Relaxed point defects in In2IrO6 (P42/mnm)

Each is one defect in a periodic cell, named by the atoms that it adds and removes. Nearby atoms may have rearranged, and its site needn't be the most stable one. Unless it was free, the lattice is the bulk crystal's, which may come from another functional.

One interstitial He atom (HeIn8Ir4O24), relaxed in r2SCAN with the lattice free:
37
Lattice="-4.7935 -4.6932 0 14.3945 4.6792 0 4.7935 4.6932 9.8037" pbc="T T T"
O 0.852 -0.954 1.442
O 3.949 0.947 1.442
O 8.747 0.872 1.505
O 10.448 3.801 1.505
In 7.209 2.324 1.625
In 11.986 2.348 1.625
He 9.597 2.336 3.069
In 0.052 -0.095 3.242
In 4.749 0.088 3.242
O 1.717 1.255 3.421
O 6.339 1.449 3.376
O 12.856 3.223 3.376
O 7.877 3.431 3.421
O 10.601 3.547 4.819
O 13.388 5.819 4.819
Ir 2.407 2.318 4.885
Ir 7.187 2.368 4.885
O 0.945 -1.131 4.959
O 3.855 1.124 4.959
O 1.542 1.407 6.378
O 6.412 1.374 6.378
O 8.052 3.279 6.378
O 12.783 3.298 6.378
In 9.652 4.646 6.53
In 14.336 4.719 6.53
In 2.405 2.31 8.136
In 7.189 2.376 8.136
O 3.966 0.898 8.271
O 10.461 3.739 8.311
O 5.628 3.788 8.271
O 13.528 5.627 8.311
O 1.367 1.27 9.799
O 8.227 3.416 9.799
Ir 9.607 4.691 9.784
Ir 14.382 4.674 9.784
O 10.979 5.96 9.772
O 17.803 8.098 9.772
